Relaxed structures: F-43m CdS(110) on C2/m As2Te3(201)

6 cells of CdS(110) on 3 of As2Te3(201), with [001] along [010]; the film is strained by +3.6% and +2.9% in the plane and −3.2% along its normal. The learned potential PET-MAD placed the film on the substrate, for up to three pairs of terminations. DFT then relaxed up to 6 Å on each side of the interface, with the rest of the substrate held and the rest of the film rigid, and the same atoms of each slab alone.

The interface (48 As, 66 Cd, 66 S and 72 Te atoms), relaxed in r2SCAN+rVV10:
252
Lattice="-12.0649 0 0 -6.0325 -12.8839 0 0 0 57.6" pbc="T T F"
Te -14.069 -12.171 6.893
Te -10.047 -12.171 6.893
Te -6.025 -12.171 6.893
Te -16.081 -8.785 7.451
Te -12.059 -8.785 7.451
Te -8.037 -8.785 7.451
Te -14.081 -5.152 8.151
Te -10.06 -5.152 8.151
Te -6.038 -5.152 8.151
As -12.053 -1.547 8.196
As -8.032 -1.547 8.196
As -4.01 -1.547 8.196
As -16.088 -11.185 8.736
As -12.067 -11.185 8.736
As -8.045 -11.185 8.736
As -14.078 -8.048 9.332
As -10.057 -8.048 9.332
As -6.035 -8.048 9.332
As -12.061 -4.759 9.933
As -8.04 -4.759 9.933
As -4.018 -4.759 9.933
Te -10.043 -1.137 9.939
Te -6.021 -1.137 9.939
Te -2 -1.137 9.939
Te -14.07 -10.426 10.627
Te -10.048 -10.426 10.627
Te -6.026 -10.426 10.627
Te -12.059 -7.056 11.22
Te -8.038 -7.056 11.22
Te -4.016 -7.056 11.22
Te -10.054 -3.829 12.54
Te -6.032 -3.829 12.54
Te -2.011 -3.829 12.54
Te -12.065 -0.462 13.183
Te -8.043 -0.462 13.183
Te -4.022 -0.462 13.183
As -14.076 -6.161 13.779
As -10.054 -6.161 13.779
As -6.032 -6.161 13.779
Te -16.087 -9.829 13.924
Te -12.065 -9.829 13.924
Te -8.043 -9.829 13.924
As -12.065 -2.903 14.461
As -8.043 -2.903 14.461
As -4.022 -2.903 14.461
As -16.087 -12.614 15.032
As -12.065 -12.614 15.032
As -8.043 -12.614 15.032
Te -12.065 -5.688 15.569
Te -8.043 -5.688 15.569
Te -4.022 -5.688 15.569
As -14.076 -9.356 15.715
As -10.054 -9.356 15.715
As -6.032 -9.356 15.715
Te -10.054 -2.171 16.31
Te -6.032 -2.171 16.31
Te -2.011 -2.171 16.31
Te -14.076 -11.688 16.953
Te -10.054 -11.688 16.953
Te -6.032 -11.688 16.953
Te -12.065 -8.456 18.221
Te -8.043 -8.456 18.221
Te -4.022 -8.456 18.221
Te -14.076 -5.089 18.864
Te -10.054 -5.089 18.864
Te -6.032 -5.089 18.864
As -16.087 -10.788 19.459
As -12.065 -10.788 19.459
As -8.043 -10.788 19.459
Te -12.065 -1.572 19.605
Te -8.043 -1.572 19.605
Te -4.022 -1.572 19.605
As -14.076 -7.53 20.142
As -10.054 -7.53 20.142
As -6.032 -7.53 20.142
As -12.065 -4.357 20.713
As -8.043 -4.357 20.713
As -4.022 -4.357 20.713
Te -14.076 -10.315 21.25
Te -10.054 -10.315 21.25
Te -6.032 -10.315 21.25
As -10.054 -1.099 21.396
As -6.032 -1.099 21.396
As -2.011 -1.099 21.396
Te -12.065 -6.798 21.991
Te -8.043 -6.798 21.991
Te -4.022 -6.798 21.991
Te -10.054 -3.431 22.634
Te -6.032 -3.431 22.634
Te -2.011 -3.431 22.634
Te -12.039 -0.242 23.942
Te -8.03 -0.181 23.952
Te -4.045 -0.224 23.964
Te -16.099 -9.756 24.535
Te -11.984 -9.729 24.567
Te -8.066 -9.718 24.557
Te -14.04 -6.279 25.059
Te -10.023 -6.236 25.236
Te -6.091 -6.209 25.186
As -12.055 -2.531 25.231
As -8.026 -2.521 25.188
As -4.024 -2.528 25.252
As -12.045 -12.164 25.825
As -16.071 -12.156 25.9
As -8.02 -12.153 25.866
As -6.008 -9.059 26.299
As -14.022 -8.966 26.437
As -10.049 -8.979 26.517
As -3.968 -5.674 26.786
As -12.118 -5.703 26.87
As -8.033 -5.728 27.008
Te -10.015 -2.065 26.986
Te -6.052 -2.074 26.998
Te -2.009 -2.039 27.022
Te -10.003 -11.442 27.688
Te -6.045 -11.412 27.683
Te -14.09 -11.372 27.771
Te -3.97 -7.906 28.105
Te -12.135 -7.927 28.25
Te -7.982 -7.954 28.36
S -10.942 -5.295 30.434
S -10.998 -1.025 30.43
S -5.041 -5.282 30.504
S -4.987 -1.072 30.458
S -4.966 -9.652 30.712
S -10.941 -9.626 30.712
Cd -9.647 -7.434 30.798
Cd -15.807 -11.792 30.93
Cd -9.838 -11.831 30.975
Cd -3.816 -7.411 31.047
Cd -3.849 -3.191 31.05
Cd -9.854 -3.15 30.996
Cd -12.463 -5.346 32.46
Cd -6.521 -5.327 32.546
Cd -12.495 -1.044 32.483
Cd -6.475 -1.044 32.513
S -13.931 -11.794 32.605
S -7.924 -11.823 32.605
Cd -6.555 -9.651 32.641
Cd -12.557 -9.615 32.613
S -13.937 -7.449 32.621
S -7.927 -3.168 32.599
S -1.853 -3.2 32.565
S -7.915 -7.474 32.652
Cd -15.539 -11.8 34.62
Cd -9.516 -11.809 34.631
S -10.926 -9.65 34.62
S -4.886 -9.643 34.618
Cd -15.55 -7.479 34.638
Cd -9.532 -7.485 34.633
S -10.949 -5.335 34.565
S -4.904 -5.331 34.576
Cd -9.511 -3.196 34.632
Cd -3.443 -3.205 34.609
S -10.947 -1.054 34.563
S -4.904 -1.073 34.57
S -13.933 -11.791 36.601
S -7.901 -11.791 36.601
Cd -12.504 -9.644 36.602
Cd -6.471 -9.644 36.602
S -13.933 -7.496 36.601
S -7.901 -7.496 36.601
Cd -12.504 -5.349 36.602
Cd -6.471 -5.349 36.602
S -7.901 -3.202 36.601
S -1.868 -3.202 36.601
Cd -12.504 -1.055 36.602
Cd -6.471 -1.055 36.602
Cd -15.52 -11.791 38.609
Cd -9.487 -11.791 38.609
S -10.917 -9.643 38.608
S -4.884 -9.643 38.608
Cd -15.52 -7.497 38.609
Cd -9.487 -7.497 38.609
S -10.917 -5.349 38.608
S -4.884 -5.349 38.608
Cd -9.487 -3.202 38.609
Cd -3.455 -3.202 38.609
S -10.917 -1.054 38.608
S -4.884 -1.054 38.608
S -13.933 -11.791 40.614
S -7.901 -11.791 40.614
Cd -12.504 -9.644 40.616
Cd -6.471 -9.644 40.616
S -13.933 -7.496 40.614
S -7.901 -7.496 40.614
Cd -12.504 -5.349 40.616
Cd -6.471 -5.349 40.616
S -7.901 -3.202 40.614
S -1.868 -3.202 40.614
Cd -12.504 -1.055 40.616
Cd -6.471 -1.055 40.616
Cd -15.52 -11.791 42.623
Cd -9.487 -11.791 42.623
S -10.917 -9.643 42.621
S -4.884 -9.643 42.621
Cd -15.52 -7.497 42.623
Cd -9.487 -7.497 42.623
S -10.917 -5.349 42.621
S -4.884 -5.349 42.621
Cd -9.487 -3.202 42.623
Cd -3.455 -3.202 42.623
S -10.917 -1.054 42.621
S -4.884 -1.054 42.621
S -13.933 -11.791 44.628
S -7.901 -11.791 44.628
Cd -12.504 -9.644 44.63
Cd -6.471 -9.644 44.63
S -13.933 -7.496 44.628
S -7.901 -7.496 44.628
Cd -12.504 -5.349 44.63
Cd -6.471 -5.349 44.63
S -7.901 -3.202 44.628
S -1.868 -3.202 44.628
Cd -12.504 -1.055 44.63
Cd -6.471 -1.055 44.63
Cd -15.558 -11.784 46.577
Cd -9.525 -11.784 46.577
Cd -15.558 -7.489 46.577
Cd -9.525 -7.489 46.577
Cd -9.525 -3.194 46.577
Cd -3.493 -3.194 46.577
S -10.951 -9.636 46.656
S -4.918 -9.636 46.656
S -10.951 -5.342 46.656
S -4.918 -5.342 46.656
S -10.951 -1.047 46.656
S -4.918 -1.047 46.656
S -13.966 -11.775 48.606
S -7.933 -11.775 48.606
S -13.966 -7.481 48.606
S -7.933 -7.481 48.606
S -7.933 -3.186 48.606
S -1.901 -3.186 48.606
Cd -12.549 -9.628 48.726
Cd -6.516 -9.628 48.726
Cd -12.549 -5.333 48.726
Cd -6.516 -5.333 48.726
Cd -12.549 -1.038 48.726
Cd -6.516 -1.038 48.726
Cd -15.968 -11.77 50.131
Cd -9.935 -11.77 50.131
Cd -9.935 -7.475 50.131
Cd -3.903 -7.475 50.131
Cd -9.935 -3.181 50.131
Cd -3.903 -3.181 50.131
S -11.022 -9.624 50.725
S -4.99 -9.624 50.725
S -11.022 -5.329 50.725
S -4.99 -5.329 50.725
S -11.022 -1.034 50.725
S -4.99 -1.034 50.725

The strained slab of F-43m CdS(110) alone (66 Cd and 66 S atoms), relaxed in r2SCAN+rVV10:
132
Lattice="-12.0649 0 0 -6.0325 -12.8839 0 0 0 33.6" pbc="T T F"
S -4.971 -9.652 6.692
S -11.003 -9.649 6.691
S -11.003 -5.355 6.692
S -4.969 -5.355 6.692
S -11.002 -1.06 6.692
S -4.97 -1.06 6.692
Cd -15.948 -11.796 7.285
Cd -9.917 -11.795 7.285
Cd -9.917 -7.501 7.285
Cd -3.884 -7.502 7.285
Cd -9.917 -3.207 7.285
Cd -3.884 -3.206 7.286
Cd -12.533 -9.653 8.69
Cd -6.5 -9.654 8.69
Cd -12.535 -5.358 8.689
Cd -6.5 -5.36 8.69
Cd -12.531 -1.064 8.69
Cd -6.5 -1.065 8.69
S -13.947 -11.802 8.81
S -7.915 -11.801 8.81
S -13.947 -7.506 8.809
S -7.915 -7.508 8.809
S -7.915 -3.213 8.81
S -1.882 -3.212 8.811
Cd -15.541 -11.811 10.837
Cd -9.509 -11.81 10.837
S -10.934 -9.663 10.759
S -4.902 -9.664 10.759
Cd -15.541 -7.518 10.836
Cd -9.509 -7.515 10.836
S -10.936 -5.368 10.76
S -4.901 -5.369 10.76
Cd -9.509 -3.223 10.837
Cd -3.477 -3.221 10.837
S -10.933 -1.074 10.759
S -4.901 -1.074 10.76
S -13.915 -11.819 12.784
S -7.883 -11.819 12.784
Cd -12.486 -9.672 12.786
Cd -6.453 -9.672 12.786
S -13.915 -7.524 12.784
S -7.883 -7.524 12.784
Cd -12.486 -5.377 12.786
Cd -6.453 -5.377 12.786
S -7.883 -3.23 12.784
S -1.85 -3.23 12.784
Cd -12.486 -1.083 12.786
Cd -6.453 -1.083 12.786
Cd -15.502 -11.819 14.793
Cd -9.47 -11.819 14.793
S -10.899 -9.671 14.791
S -4.867 -9.671 14.791
Cd -15.502 -7.524 14.793
Cd -9.47 -7.524 14.793
S -10.899 -5.377 14.791
S -4.867 -5.377 14.791
Cd -9.47 -3.23 14.793
Cd -3.437 -3.23 14.793
S -10.899 -1.082 14.791
S -4.867 -1.082 14.791
S -13.915 -11.819 16.798
S -7.883 -11.819 16.798
Cd -12.486 -9.672 16.8
Cd -6.453 -9.672 16.8
S -13.915 -7.524 16.798
S -7.883 -7.524 16.798
Cd -12.486 -5.377 16.8
Cd -6.453 -5.377 16.8
S -7.883 -3.23 16.798
S -1.85 -3.23 16.798
Cd -12.486 -1.083 16.8
Cd -6.453 -1.083 16.8
Cd -15.502 -11.819 18.807
Cd -9.47 -11.819 18.807
S -10.899 -9.671 18.805
S -4.867 -9.671 18.805
Cd -15.502 -7.524 18.807
Cd -9.47 -7.524 18.807
S -10.899 -5.377 18.805
S -4.867 -5.377 18.805
Cd -9.47 -3.23 18.807
Cd -3.437 -3.23 18.807
S -10.899 -1.082 18.805
S -4.867 -1.082 18.805
S -13.915 -11.819 20.812
S -7.883 -11.819 20.812
Cd -12.486 -9.672 20.814
Cd -6.453 -9.672 20.814
S -13.915 -7.524 20.812
S -7.883 -7.524 20.812
Cd -12.486 -5.377 20.814
Cd -6.453 -5.377 20.814
S -7.883 -3.23 20.812
S -1.85 -3.23 20.812
Cd -12.486 -1.083 20.814
Cd -6.453 -1.083 20.814
Cd -15.54 -11.812 22.761
Cd -9.508 -11.812 22.761
S -10.933 -9.664 22.84
S -4.9 -9.664 22.84
Cd -15.54 -7.517 22.761
Cd -9.508 -7.517 22.761
S -10.933 -5.37 22.84
S -4.9 -5.37 22.84
Cd -9.508 -3.222 22.761
Cd -3.475 -3.222 22.761
S -10.933 -1.075 22.84
S -4.9 -1.075 22.84
S -13.948 -11.803 24.79
S -7.915 -11.803 24.79
S -13.948 -7.509 24.79
S -7.915 -7.509 24.79
S -7.915 -3.214 24.79
S -1.883 -3.214 24.79
Cd -12.531 -9.656 24.91
Cd -6.499 -9.656 24.91
Cd -12.531 -5.361 24.91
Cd -6.499 -5.361 24.91
Cd -12.531 -1.066 24.91
Cd -6.499 -1.066 24.91
Cd -15.95 -11.798 26.315
Cd -9.917 -11.798 26.315
Cd -9.917 -7.503 26.315
Cd -3.885 -7.503 26.315
Cd -9.917 -3.209 26.315
Cd -3.885 -3.209 26.315
S -11.004 -9.652 26.909
S -4.972 -9.652 26.909
S -11.004 -5.357 26.909
S -4.972 -5.357 26.909
S -11.005 -1.062 26.909
S -4.972 -1.062 26.909
